Relaxed surfaces of NiLi5Nb6O18 (P3)

Miller indices refer to the conventional cell with roughly a = 5.2 Å, c = 13.8 Å. A slab's termination, or an adsorbate's site, needn't be the most stable one. Unless it was free, the lattice is the bulk crystal's, which may come from another functional.

A (01-12) slab (15 Li, 18 Nb, 3 Ni and 54 O atoms, net moment 3.1 μB), relaxed in r2SCAN with the first 30 atoms held:
90
Lattice="5.1371 0 0 0.0005 16.5461 0 0 0 25.1709" pbc="T T F"
Ni 2.573 5.865 11.143
Li 5.132 8.457 11.243
Li 2.57 11.232 11.231
Li 5.137 13.985 11.233
Li 2.571 0.168 11.252
Li 0.003 2.922 11.254
O 1.913 2.32 11.589
O 0.701 5.1 11.584
O 1.906 7.824 11.583
O 0.66 10.6 11.582
O 1.914 13.351 11.588
O 0.654 16.106 11.589
O 3.494 0.489 13.041
O 4.212 3.255 13.039
O 3.479 6.009 12.998
O 3.485 11.527 13.036
O 4.218 14.279 13.041
O 4.236 8.763 13.059
Nb 0.003 10.694 13.333
Nb 2.569 13.429 13.345
Nb 2.572 2.369 13.363
Nb 0.01 5.081 13.398
Nb 2.566 7.846 13.389
Nb 0.004 16.175 13.354
O 0.995 1.095 13.999
O 1.579 3.858 13.993
O 0.973 6.649 14.028
O 1.558 9.376 14.018
O 0.996 12.14 14.001
O 1.576 14.887 13.997
Li 2.81 0.614 7.677
O 3.023 2.469 7.725
Li 2.863 6.262 7.696
Li 4.812 9.039 7.695
Li 2.877 11.791 7.701
Li 4.834 14.515 7.707
O 4.475 5.347 7.885
O 3.191 8.14 7.86
O 4.51 10.912 7.851
O 3.187 13.662 7.855
O 4.519 16.389 7.861
Ni 4.584 3.383 8.046
O 0.952 3.649 9.248
O 0.871 9.142 9.244
O 1.686 0.843 9.295
O 1.689 6.376 9.275
O 1.684 11.895 9.255
O 0.887 14.644 9.265
Nb 0.014 0 9.562
Nb 2.616 2.728 9.56
Nb 0.005 5.515 9.612
Nb 2.55 8.35 9.557
Nb 0.006 11.078 9.556
Nb 2.57 13.817 9.567
O 4.166 1.493 10.222
O 3.553 9.771 10.239
O 4.148 12.518 10.239
O 3.557 15.27 10.245
O 3.526 4.277 10.344
O 4.14 7 10.263
Ni 0.031 8.252 14.881
Li 2.498 10.844 15.029
Li 0.076 13.61 15.023
Li 2.496 16.351 15.047
Li 0.087 2.538 15.071
Li 2.486 5.314 15.092
O 3.278 12.964 15.347
O 3.275 1.939 15.367
O 4.458 4.713 15.387
O 3.304 7.454 15.395
O 4.449 10.173 15.367
O 4.451 15.722 15.36
O 1.47 0.294 16.96
O 1.121 3.05 16.976
O 1.514 5.804 16.965
O 1.504 11.325 16.954
O 1.135 14.087 16.957
Nb 2.707 1.972 17.117
Nb 5.074 4.737 17.125
O 1.231 8.588 17.125
Nb 5.062 10.221 17.13
Nb 2.701 12.991 17.092
Nb 5.038 15.753 17.104
Nb 2.761 7.48 17.175
O 3.981 0.577 17.842
O 3.755 3.339 17.837
O 4.021 11.615 17.822
O 3.762 14.362 17.834
O 4.025 6.085 17.911
O 3.847 8.856 17.909

A (10-10) slab (15 Li, 18 Nb, 3 Ni and 54 O atoms, net moment 3 μB), relaxed in r2SCAN with the first 30 atoms held:
90
Lattice="5.1371 0 0 -0.0028 13.9494 0 0 0 27.0067" pbc="T T F"
O 1.579 0.888 11.842
O 1.906 5.528 11.944
O 3.563 7.866 11.853
Nb 0.01 2.239 11.999
Li 5.132 6.245 11.999
Nb -0.001 9.306 11.995
O 3.221 12.507 11.955
Li 0.001 13.201 11.997
O 3.479 3.237 12.161
O 1.647 10.185 12.195
O 4.142 10.184 13.328
O 4.483 0.884 13.439
O 0.973 3.222 13.373
O 0.66 7.868 13.438
Li 2.573 1.572 13.481
Nb 2.566 4.575 13.479
Li 2.57 8.59 13.482
Nb 2.571 11.616 13.48
O 4.236 5.526 13.694
O 0.924 12.508 13.679
O 1.558 5.525 14.832
O 3.562 12.504 14.812
O 3.271 3.23 14.932
O 1.914 10.184 14.923
Ni 0.006 4.112 14.972
Nb 0.003 7.005 14.964
Li 0 10.909 14.965
Nb 0.002 13.92 14.962
O 1.645 0.892 15.165
O 3.485 7.867 15.162
O 3.007 1.276 6.623
O 2.137 8.245 6.606
Li 2.584 6.459 7.339
Li 2.569 13.412 7.367
O 4.284 5.641 7.49
O 0.856 12.616 7.494
O 0.815 3.326 7.616
O 4.272 10.337 7.599
Nb 2.338 2.272 7.908
Nb 2.777 9.268 7.89
Nb 5.095 4.774 8.773
Nb 0.056 11.757 8.791
O 3.629 3.196 8.938
O 1.477 10.166 8.894
O 1.724 0.918 9.052
O 1.601 5.705 9.069
O 3.394 7.904 9.06
O 3.549 12.711 9.088
Li 5.072 1.788 9.282
Li 0.064 8.778 9.271
O 4.087 5.492 10.34
O 1.039 12.497 10.33
O 0.751 3.186 10.502
Ni 2.577 4.055 10.523
O 4.434 10.149 10.48
Nb 2.581 6.917 10.585
Li 2.501 10.88 10.561
Nb 2.557 13.824 10.573
O 4.167 0.918 10.717
O 0.95 7.862 10.705
O 4.051 0.883 16.17
Li 2.716 6.367 16.225
O 0.986 7.927 16.223
Li 2.512 13.235 16.23
O 4.49 5.501 16.326
Nb 2.593 9.329 16.447
O 0.629 12.501 16.396
Nb 2.578 2.314 16.517
O 1.028 3.475 16.635
O 4.241 10.164 16.571
O 1.797 1.009 17.842
O 3.642 3.125 17.812
O 3.152 7.757 17.772
Li 5.026 8.399 17.935
O 1.626 10.145 17.854
O 3.56 12.648 18.008
Nb -0.001 4.65 18.119
Nb 0.036 11.444 18.078
O 0.622 6.538 18.512
Nb 2.427 13.703 19.035
Nb 2.366 6.825 19.23
O 4.375 10.251 19.169
O 3.627 5.306 19.325
O 0.578 3.406 19.419
Ni 2.117 4.303 19.427
O 0.989 12.489 19.428
Li 4.441 2.064 19.468
Li 2.666 9.756 19.745
O 3.382 0.658 20.225
O 2.292 8.028 20.513

A (01-15) slab (25 Li, 30 Nb, 5 Ni and 90 O atoms, net moment 5.1 μB), relaxed in r2SCAN with the first 54 atoms held:
150
Lattice="5.1371 0 0 2.5739 26.2648 0 0 0 26.3362" pbc="T T F"
O 1.575 0.386 11.272
Nb 5.142 7.526 11.337
O 4.149 9.14 11.269
O 6.699 17.908 11.29
Nb 5.143 25.054 11.309
Nb 2.57 16.257 11.377
Li 2.57 2.158 11.527
Li 2.568 19.661 11.541
Li 5.143 10.893 11.559
O 3.482 14.43 11.812
O 6.058 23.203 11.845
O 0.927 5.689 11.853
O 4.484 1.737 12.119
O 1.916 10.492 12.12
O 4.479 19.234 12.119
Nb 2.574 5.046 12.504
O 3.565 6.647 12.458
O 6.113 15.449 12.467
Nb 2.577 22.578 12.471
O 3.57 24.17 12.454
Nb 5.15 13.763 12.571
Ni 5.147 17.276 12.562
Li 2.574 8.404 12.738
Li 2.577 25.935 12.705
O 1.65 3.199 13.035
O 4.216 11.959 13.029
O 6.809 20.716 13.05
O 5.794 7.999 13.304
O 3.275 16.775 13.288
O 5.804 25.515 13.293
O 4.145 4.158 13.637
O 1.582 12.913 13.633
Nb 5.139 2.562 13.673
Nb 2.575 11.298 13.701
Nb 5.14 20.029 13.742
O 4.132 21.68 13.654
Li 5.14 5.93 13.891
Li 2.576 14.665 13.924
Li 5.139 23.433 13.906
O 0.917 0.71 14.21
O 3.497 9.461 14.217
O 6.052 18.202 14.176
O 1.917 5.509 14.483
O 4.487 14.264 14.484
O 7.049 23.006 14.484
Nb 2.573 0.085 14.835
O 3.566 1.678 14.818
O 6.135 10.419 14.823
O 3.546 19.221 14.832
Nb 5.144 8.818 14.868
Nb 2.583 17.535 14.935
Ni 2.58 21.048 14.927
Li 2.573 3.442 15.069
Li 5.144 12.176 15.102
O 4.886 7.325 6.971
O 2.42 15.931 7.043
O 4.982 24.762 6.962
Li 1.835 0.46 7.246
Ni 4.486 9.167 7.247
Li 1.867 17.865 7.236
O 1.956 2.538 7.339
O 7.095 20.02 7.312
O 4.607 11.06 7.381
O 1.525 13.062 7.792
O 4.075 4.402 7.882
O 4.08 21.881 7.852
Nb 5.082 5.942 8.105
Nb 5.104 23.415 8.104
Nb 2.538 14.584 8.19
O 1.702 5.453 8.528
O 4.333 14.141 8.493
O 6.861 22.931 8.544
O 0.54 0.259 8.612
O 3.119 9.028 8.602
O 5.66 17.765 8.563
Nb 2.509 3.446 8.716
Nb 5.128 12.153 8.674
Nb 2.516 20.93 8.68
Li 2.576 7.189 9.221
Li 5.157 15.931 9.207
Li 2.595 24.705 9.214
O 3.54 1.984 9.478
O 3.545 19.488 9.472
O 6.159 10.793 9.565
O 4.409 6.668 9.733
O 1.844 15.508 9.733
O 4.422 24.182 9.719
O 6.139 20.4 9.948
Nb 5.178 1.204 10.049
O 0.987 2.899 9.96
O 3.614 11.643 9.954
Nb 5.193 18.699 10.004
Nb 2.632 9.926 10.089
O 1.607 8.159 10.614
O 6.752 25.67 10.614
O 4.211 16.929 10.657
Ni 2.513 12.989 10.804
O 3.198 4.239 10.946
O 5.745 13.067 10.923
Li 5.111 4.209 10.978
Li 5.13 21.683 10.994
O 3.22 21.752 10.955
O 4.167 24.507 15.243
O 4.189 7.037 15.363
O 1.618 15.803 15.386
O 0.743 2.969 15.633
O 3.317 11.775 15.633
O 5.907 20.539 15.681
O 1.513 7.993 16.044
Nb 2.573 6.401 16.144
O 4.098 16.755 16.056
O 6.652 25.485 16.084
Nb 5.139 15.129 16.186
Nb 2.627 23.926 16.157
Li 5.097 0.926 16.33
Li 2.54 9.613 16.331
Li 5.109 18.365 16.377
O 3.458 4.352 16.511
O 6.031 13.143 16.519
O 3.451 21.895 16.501
O 1.828 0.477 16.888
O 4.422 9.325 16.862
O 1.857 18.103 16.877
Nb 5.133 3.811 17.087
Nb 2.573 12.562 17.105
O 0.807 5.495 17.219
O 3.387 14.275 17.228
Nb 5.148 21.329 17.163
O 5.916 23.065 17.292
Ni 4.969 24.822 17.3
Li 4.908 7.23 17.411
Li 2.346 15.967 17.464
O 4.272 2.105 17.845
O 1.714 10.894 17.846
O 3.183 6.521 17.878
O 5.753 15.299 17.91
O 4.288 19.654 17.873
O 3.224 24.044 17.928
Nb 2.468 1.659 18.299
Nb 5.037 10.428 18.279
Nb 2.467 19.208 18.299
O 1.455 3.271 18.501
O 4.015 12.056 18.514
O 6.595 20.846 18.543
Li 2.14 5.124 18.586
Li 4.697 13.885 18.622
Li 7.217 22.751 18.705
O 5.05 9.445 19.686
O 2.468 18.219 19.701
O 2.482 0.767 19.764

A (11-23) slab (25 Li, 30 Nb, 5 Ni and 90 O atoms, net moment 9.2 μB), relaxed in r2SCAN with the first 74 atoms held:
150
Lattice="8.9006 0 0 4.4513 15.9361 0 0 0 28.3406" pbc="T T F"
O 4.257 2.816 11.949
O 7.571 2.78 11.89
O 9.043 8.083 11.888
O 10.539 13.404 11.889
O 5.734 8.133 11.981
Nb 4.453 9.859 12.046
O 7.223 13.44 11.954
Nb 2.977 4.444 12.101
Nb 5.938 15.136 12.064
O 3.011 0.296 12.21
O 1.525 2.954 12.187
O 4.498 5.647 12.246
O 3.035 8.251 12.195
O 5.984 10.933 12.211
O 4.496 13.569 12.188
O 5.739 0.426 12.442
Li 5.938 3.861 12.426
O 7.268 5.751 12.417
Li 7.416 9.196 12.42
O 8.711 11.059 12.434
Li 8.902 14.519 12.409
O 0.159 0.463 12.504
O 10.514 5.789 12.472
O 3.119 11.097 12.504
Nb 8.903 2.459 13.197
Nb 10.383 7.733 13.223
Nb 11.869 13.114 13.183
Ni 4.46 7.329 13.45
Li 2.971 1.83 13.548
Li 5.939 12.489 13.53
O 3.123 4.022 14.14
O 4.594 9.326 14.137
O 6.09 14.646 14.138
O 8.71 4.059 14.199
O 10.186 9.375 14.23
O 11.675 14.682 14.203
Nb 5.939 0.442 14.313
Nb 8.906 11.102 14.295
O 5.977 4.196 14.436
Nb 7.429 5.686 14.35
O 7.487 9.493 14.444
O 8.948 14.812 14.437
O 7.463 1.539 14.459
O 8.95 6.89 14.495
O 10.436 12.175 14.46
O 1.29 1.668 14.691
Li 1.49 5.104 14.675
O 2.82 6.994 14.666
O 6.066 7.031 14.721
Li 2.967 10.438 14.669
O 4.263 12.301 14.683
Li 4.454 15.762 14.658
O 4.612 1.705 14.754
O 7.571 12.339 14.753
Nb 4.455 3.702 15.446
Nb 7.42 14.357 15.432
Nb 5.934 8.975 15.472
Ni 8.913 8.572 15.699
Li 7.423 3.073 15.798
Li 10.391 13.731 15.779
O 4.261 5.301 16.448
O 7.575 5.264 16.389
O 9.047 10.568 16.387
O 10.543 15.889 16.387
O 5.738 10.618 16.479
Nb 4.457 12.344 16.544
O 7.227 15.924 16.452
Nb 1.49 1.685 16.563
Nb 2.981 6.929 16.6
O 0.048 0.118 16.686
O 3.015 2.781 16.709
O 1.529 5.439 16.686
O 3.039 10.736 16.693
O 5.988 13.418 16.71
Li 8.329 7.156 6.903
O 9.106 5.574 7.289
O 2.938 5.107 7.816
O 8.571 8.695 7.799
Nb 10.232 5.385 8.65
Ni 4.307 4.951 9.119
O 8.615 1.894 9.303
Li 5.788 10.237 9.251
O 11.804 14.062 9.321
Li 7.198 15.604 9.342
O 10.197 7.004 9.627
Nb 8.864 8.718 9.562
Li 12.907 15.929 9.558
O 3.102 1.467 9.723
O 4.556 6.882 9.66
O 6.052 12.148 9.657
O 5.938 1.875 9.82
O 8.988 12.323 9.79
O 10.357 9.672 9.887
Nb 7.476 3.106 10.029
O 8.909 4.463 9.955
O 6.042 4.579 10.043
O 7.493 7.059 9.973
Li 2.97 8.272 10.007
Li 4.658 13.395 10.019
Nb 10.178 13.753 10.05
O 9.063 15.222 10.084
Li 1.577 2.537 10.161
O 7.484 9.932 10.213
O 5.632 15.097 10.222
O 2.714 4.373 10.254
O 4.303 9.773 10.259
Nb 5.901 6.558 10.836
Nb 4.48 1.283 10.871
Nb 7.334 11.838 10.872
Ni 8.887 6.173 11.166
Li 10.376 10.665 11.453
Li 5.979 6.331 16.638
O 4.554 8.004 16.695
Li 7.443 11.585 16.691
Li 4.418 1.151 16.804
O 5.763 2.853 16.877
O 7.259 8.158 16.888
O 8.798 13.6 16.941
O 9.041 2.85 16.959
O 10.529 8.275 16.968
O 12.164 13.66 17.162
Li 5.94 15.055 17.713
Nb 11.819 15.67 17.659
Nb 8.978 4.982 17.898
Nb 10.436 10.154 17.945
Ni 4.506 10.133 17.981
Li 2.833 4.265 18.082
O 1.595 0.977 18.679
Nb 5.985 2.879 18.709
O 3.084 6.598 18.692
Nb 9.283 13.59 18.719
O 7.331 1.236 18.76
O 8.697 6.595 18.753
Nb 7.371 8.346 18.784
O 6.139 9.644 18.944
O 9.781 11.83 18.902
O 4.605 1.392 19.034
O 7.466 3.899 19.01
O 1.215 4.083 19.013
Li 9.072 2.434 19.124
Li 10.319 7.574 19.12
O 9.036 9.193 19.075
O 2.876 9.673 19.055
O 10.73 14.665 19.06
O 4.741 4.224 19.251
O 7.792 14.509 19.527
Nb 4.661 6.154 19.623
Nb 3.093 0.526 19.754
O 6.283 7.063 19.849
O 2.814 0.966 21.386

A (01-11) slab (15 Li, 18 Nb, 3 Ni and 54 O atoms, net moment 3.6 μB), relaxed in r2SCAN with the first 42 atoms held:
90
Lattice="5.1371 0 0 2.5674 14.641 0 0 0 28.9835" pbc="T T F"
Li 5.132 7.754 11.632
O 4.142 11.911 11.7
O 1.906 7.054 11.797
O 4.212 2.265 12.033
Nb 2.572 1.326 12.12
Li 2.57 10.439 12.331
O 3.562 14.572 12.408
O 5.797 9.738 12.509
O 3.479 4.938 12.7
Nb 5.147 3.938 12.849
Li 5.137 13.099 13.039
O 1.579 2.603 13.11
O 7.051 12.395 13.219
Nb 2.566 6.613 13.549
O 4.236 7.584 13.465
Li 5.141 1.091 13.756
O 3.224 0.417 13.926
O 0.973 5.292 13.859
Nb 5.14 9.38 14.225
O 3.485 10.261 14.151
Li 2.573 3.753 14.464
O 1.558 7.93 14.549
O 4.483 3.085 14.634
Nb 2.569 12.021 14.938
O 4.218 12.919 14.862
Ni 5.143 6.625 15.112
O 6.134 10.606 15.241
O 3.271 5.774 15.342
O 0.927 0.943 15.568
Nb 2.574 0.032 15.65
Li 2.565 9.106 15.873
O 6.713 13.263 15.941
O 4.476 8.406 16.039
O 1.645 3.617 16.275
Nb 5.142 2.678 16.361
O 3.565 1.283 16.649
Li 5.141 11.791 16.572
O 3.23 11.09 16.75
O 6.049 6.29 16.942
Nb 2.58 5.29 17.09
Li 2.57 14.451 17.28
O 4.149 3.955 17.352
O 4.642 6.223 7.463
Li 2.853 6.679 7.489
O 3.084 8.429 8.264
Li 4.82 9.149 8.299
O 4.69 3.792 8.942
Nb 5.119 5.523 9.038
O 4.524 10.947 8.966
Li 2.887 11.851 9.025
O 1.856 6.081 9.152
O 3.217 13.624 9.672
Li 4.838 14.581 9.724
O 5.962 8.834 9.907
Nb 2.555 8.061 9.952
Li 5.44 2.654 10.219
O 4.08 6.548 10.345
O 1.918 1.64 10.462
O 6.817 11.565 10.577
Nb 5.138 10.689 10.657
Ni 2.551 5.321 10.901
O 3.534 9.261 10.998
O 0.824 4.413 11.259
Nb 2.579 13.35 11.35
O 6.036 14.224 11.305
O 4.452 13.728 17.48
Nb 5.13 8.004 17.843
O 6.583 9.187 17.754
Li 2.614 2.422 17.966
O 3.596 6.542 18.111
O 0.687 1.731 18.182
Nb 2.672 10.69 18.45
Li 5.104 5.044 18.53
O 6.25 11.763 18.668
O 1.861 4.343 18.883
O 3.863 9.084 18.89
Nb 5.027 13.297 19.172
O 6.607 14.426 19.327
O 6.15 7.172 19.54
O 3.736 11.827 19.523
Nb 5.257 1.253 19.868
Ni 3.137 7.501 19.884
O 3.664 2.379 20.11
O 4.005 14.5 20.267
O 4.224 4.967 20.423
Nb 2.442 3.852 20.562
O 1.112 2.554 20.963
Nb 5.314 6.359 21.026
O 1.7 5.241 21.698
O 4.122 7.524 21.675

A (11-21) slab (25 Li, 30 Nb, 5 Ni and 90 O atoms, net moment 5 μB), relaxed in r2SCAN with the first 73 atoms held:
150
Lattice="8.9006 0 0 4.4473 14.1836 0 0 0 29.1764" pbc="T T F"
Li 5.938 2.478 11.615
O 6.086 11.233 11.605
O 11.671 11.246 11.678
Nb 8.903 0.904 11.902
O 8.944 11.295 11.941
Li 2.971 0.196 12.035
O 4.498 4.228 12.01
O 7.268 4.273 12.206
O 1.613 4.291 12.27
Nb 10.386 12.82 12.321
O 9.043 6.652 12.444
O 5.734 6.67 12.547
Li 4.45 12.126 12.452
Nb 7.416 10.548 12.74
O 3.035 6.714 12.788
O 11.91 13.813 12.807
Li 10.387 9.845 12.871
O 5.737 13.863 13.068
O 9.059 13.878 13.139
Nb 4.453 8.286 13.157
O 3.123 2.087 13.291
Li 7.416 7.539 13.301
O 8.71 2.103 13.359
O 5.977 2.158 13.628
Nb 10.383 5.896 13.599
Ni 4.46 5.442 13.686
O 5.984 9.252 13.654
O 8.711 9.301 13.905
Nb 7.429 3.598 14.019
O 3.119 9.315 13.984
Li 1.49 2.943 14.142
O 10.539 11.698 14.132
O 7.223 11.711 14.205
Nb 4.455 1.368 14.429
O 8.95 4.693 14.538
O 4.496 11.76 14.468
Li 7.423 0.66 14.562
O 2.82 4.738 14.733
O 6.066 4.756 14.797
Nb 5.938 13.285 14.848
O 4.594 7.117 14.971
Li 8.902 12.591 14.979
O 10.186 7.135 15.074
O 3.015 0.095 15.334
O 7.487 7.179 15.315
Nb 11.869 11.013 15.267
Li 5.939 10.31 15.398
O 5.742 0.144 15.595
O 0.163 0.16 15.666
Nb 8.906 8.751 15.684
O 7.575 2.552 15.818
Li 2.967 8.004 15.828
O 4.261 2.568 15.886
Nb 5.934 6.361 16.126
O 1.529 2.623 16.155
Ni 8.913 5.907 16.213
O 10.436 9.717 16.181
O 4.263 9.766 16.432
Nb 2.981 4.063 16.546
O 7.571 9.78 16.511
Li 5.942 3.407 16.669
O 6.09 12.163 16.659
O 11.675 12.176 16.732
Nb 8.907 1.833 16.956
O 8.948 12.225 16.995
Li 2.975 1.125 17.089
O 4.502 5.158 17.065
O 7.272 5.203 17.26
O 10.518 5.221 17.324
Nb 10.39 13.75 17.375
O 9.047 7.582 17.498
Li 4.454 13.056 17.506
O 5.738 7.6 17.601
O 9.046 5.795 7.295
Li 8.267 7.401 7.344
O 2.866 5.118 7.613
O 8.61 1.652 8.076
O 3.082 1.187 8.308
Nb 10.172 5.126 8.497
O 5.969 1.076 8.61
Ni 4.262 4.593 8.786
O 8.435 8.497 8.797
Li 1.483 1.961 8.986
O 10.769 10.965 9.045
Nb 7.436 2.537 9.068
Nb 4.33 0.52 9.346
O 8.884 3.863 9.467
O 4.735 10.608 9.455
Li 11.674 13.876 9.461
O 5.966 3.919 9.553
O 7.602 12.935 9.635
O 2.692 3.676 9.726
O 10.208 6.367 9.946
Li 9.19 11.684 9.925
Nb 5.822 12.253 9.904
O 4.546 6.244 9.978
Nb 11.85 10.173 10.196
O 7.488 6.314 10.295
Nb 8.817 7.898 10.421
O 4.51 13.481 10.399
Li 5.828 9.249 10.492
O 10.137 13.319 10.528
O 7.518 1.714 10.778
Li 2.968 7.052 10.828
O 10.504 8.826 10.827
O 4.223 1.577 10.887
Nb 5.886 5.491 10.952
O 1.54 1.602 11.072
Ni 8.867 5.027 11.17
O 4.224 8.755 11.362
O 7.556 8.919 11.418
Nb 2.96 3.17 11.479
O 7.48 0.474 17.782
Nb 7.406 11.445 17.817
Li 10.491 10.836 17.887
O 3.014 7.806 18.042
O 1.237 0.529 18.111
O 4.611 0.649 18.242
Li 7.378 8.503 18.156
Nb 4.358 9.259 18.227
O 8.696 2.967 18.388
O 3.105 3.136 18.458
O 5.967 3.088 18.566
O 6.089 10.055 18.742
Ni 4.475 6.598 18.858
Nb 10.305 6.685 18.94
O 8.904 10.29 18.873
Nb 7.264 4.576 19.002
Li 1.409 3.874 19.091
O 12.176 10.452 19.098
O 10.505 12.739 19.199
O 7.221 12.503 19.342
Nb 4.514 2.188 19.452
O 8.956 5.357 19.558
O 6.018 5.644 19.684
O 2.812 5.889 19.722
Nb 1.362 0.13 19.943
Li 8.725 13.508 19.895
O 9.774 7.966 20.31
O 4.732 12.596 20.278
O 3.062 0.858 20.35
Li 6.295 11.041 20.431
Nb 9.297 9.772 20.605
Nb 11.712 12.245 20.558
O 9.099 1.191 20.737
O 5.422 2.166 20.978
Li 7.18 1.236 21.377
O 7.75 10.04 21.403
O 10.7 10.827 21.399
O 11.385 13.568 21.659

A (2-1-11) slab (25 Li, 30 Nb, 5 Ni and 90 O atoms, net moment 7.4 μB), relaxed in r2SCAN with the first 70 atoms held:
150
Lattice="8.9006 0 0 4.4434 14.1846 0 0 0 28.8905" pbc="T T F"
O 7.268 2.084 11.592
O 1.613 2.078 11.658
Li 5.935 7.519 11.672
Nb 2.964 8.222 11.8
O 7.566 13.839 11.827
O 13.153 13.83 11.895
Li 8.899 9.8 12.092
O 10.432 6.686 12.192
Nb 5.934 10.495 12.217
O 10.42 13.785 12.167
O 4.259 6.642 12.444
O 7.567 6.627 12.522
Li 11.867 12.053 12.506
Nb 8.898 12.762 12.634
O 9.043 4.222 12.662
O 5.734 4.202 12.765
Li 1.49 0.151 12.926
Nb 7.429 0.807 13.045
O 3.035 4.157 13.005
O 7.458 11.25 13.026
O 10.186 11.203 13.287
Ni 4.46 2.648 13.391
O 4.607 11.192 13.359
Nb 1.482 3.104 13.471
O 6.086 8.801 13.51
O 2.77 8.787 13.583
Li 7.416 4.745 13.778
O 8.944 8.739 13.846
O 8.95 1.646 13.92
Nb 4.453 5.495 13.91
O 2.82 1.618 14.119
O 6.066 1.612 14.185
Li 10.387 7.053 14.199
Nb 7.416 7.757 14.327
O 8.705 13.364 14.422
O 12.019 13.373 14.353
Li 4.45 9.334 14.619
O 5.984 6.22 14.719
Nb 10.386 10.029 14.744
O 5.972 13.319 14.693
O 3.119 6.161 15.049
O 8.711 6.176 14.971
Li 7.418 11.587 15.033
O 4.594 3.756 15.189
Nb 4.45 12.296 15.161
O 1.286 3.736 15.291
O 7.487 3.691 15.532
Li 10.385 13.87 15.453
Nb 2.981 0.341 15.572
O 11.91 10.784 15.552
O 5.737 10.737 15.814
Ni 8.913 2.182 15.918
O 9.059 10.726 15.886
Nb 5.934 2.638 15.998
O 10.539 8.335 16.037
O 7.223 8.321 16.11
Li 2.967 4.279 16.305
O 4.502 1.18 16.447
Nb 8.906 5.029 16.437
O 4.496 8.273 16.373
O 7.272 1.152 16.645
O 1.617 1.146 16.712
Li 5.939 6.587 16.725
Nb 2.968 7.291 16.853
O 4.256 12.898 16.949
O 7.57 12.907 16.88
Li 8.902 8.868 17.146
O 10.436 5.754 17.246
O 10.424 12.853 17.22
Nb 5.938 9.563 17.271
O 4.017 7.33 7.246
O 9.12 4.541 7.706
O 3.355 4.791 8.16
O 6.262 9.819 8.534
Ni 4.129 2.968 8.556
Nb 1.615 3.986 8.629
O 2.365 2.193 8.687
Nb 4.337 6.489 8.716
Li 7.747 5.491 8.755
O 9.154 9.449 8.753
O 6.232 7.076 9.014
O 5.873 2.748 9.095
O 7.682 0.036 9.174
Li 10.272 7.858 9.213
Li 6.047 0.86 9.276
Nb 7.397 8.693 9.264
O 4.239 0.201 9.443
Li 4.726 10.269 9.576
O 6.017 14.017 9.636
Nb 10.272 10.833 9.738
O 12.039 11.524 9.731
O 8.753 6.95 9.837
O 3.087 7.282 9.895
Li 7.38 12.676 10.036
Nb 4.399 13.299 10.093
Nb 3.084 1.234 10.349
O 4.853 5.045 10.309
O 10.34 4.653 10.369
O 7.624 4.54 10.451
O 5.681 11.571 10.72
O 8.988 11.72 10.74
Nb 5.905 3.599 10.798
Ni 9.016 3.109 10.874
O 10.559 9.363 10.992
O 7.228 9.178 11.063
Li 3.115 5.216 11.326
O 4.516 9.176 11.297
O 4.4 2.244 11.416
Nb 8.886 5.905 11.408
O 4.318 5.737 17.461
Li 11.817 11.231 17.461
O 9.025 3.293 17.634
O 7.659 5.735 17.609
Nb 8.915 11.839 17.657
O 5.782 3.265 17.781
Li 5.762 13.618 17.797
O 7.451 10.305 18.017
Nb 7.409 -0.001 18.25
O 3.095 3.36 18.297
O 10.085 10.236 18.318
O 4.542 10.33 18.369
Li 7.388 3.906 18.645
O 2.677 7.808 18.627
O 6.01 7.904 18.58
Ni 4.512 1.95 18.689
Nb 1.384 2.38 18.827
O 8.956 0.832 18.912
Nb 4.471 4.676 18.994
O 6.019 0.725 19.182
Li 10.589 6.11 19.214
O 2.819 0.994 19.466
O 9.075 7.431 19.481
O 8.79 12.514 19.501
Nb 7.18 6.882 19.619
O 5.74 12.558 19.584
O 11.948 12.597 19.636
O 6.262 5.146 19.754
Nb 10.172 9.15 19.836
Li 4.102 7.722 19.909
O 3.465 5.66 20.089
Nb 4.339 11.132 20.086
O 9.85 3.315 20.208
Nb 7.262 13.432 20.247
Li 10.345 13.268 20.356
O 11.856 9.71 20.555
O 8.969 9.773 20.955
O 6.794 7.623 21.163
O 5.472 10.566 21.318
Li 7.1 9.522 21.546
O 7.445 13.474 21.958
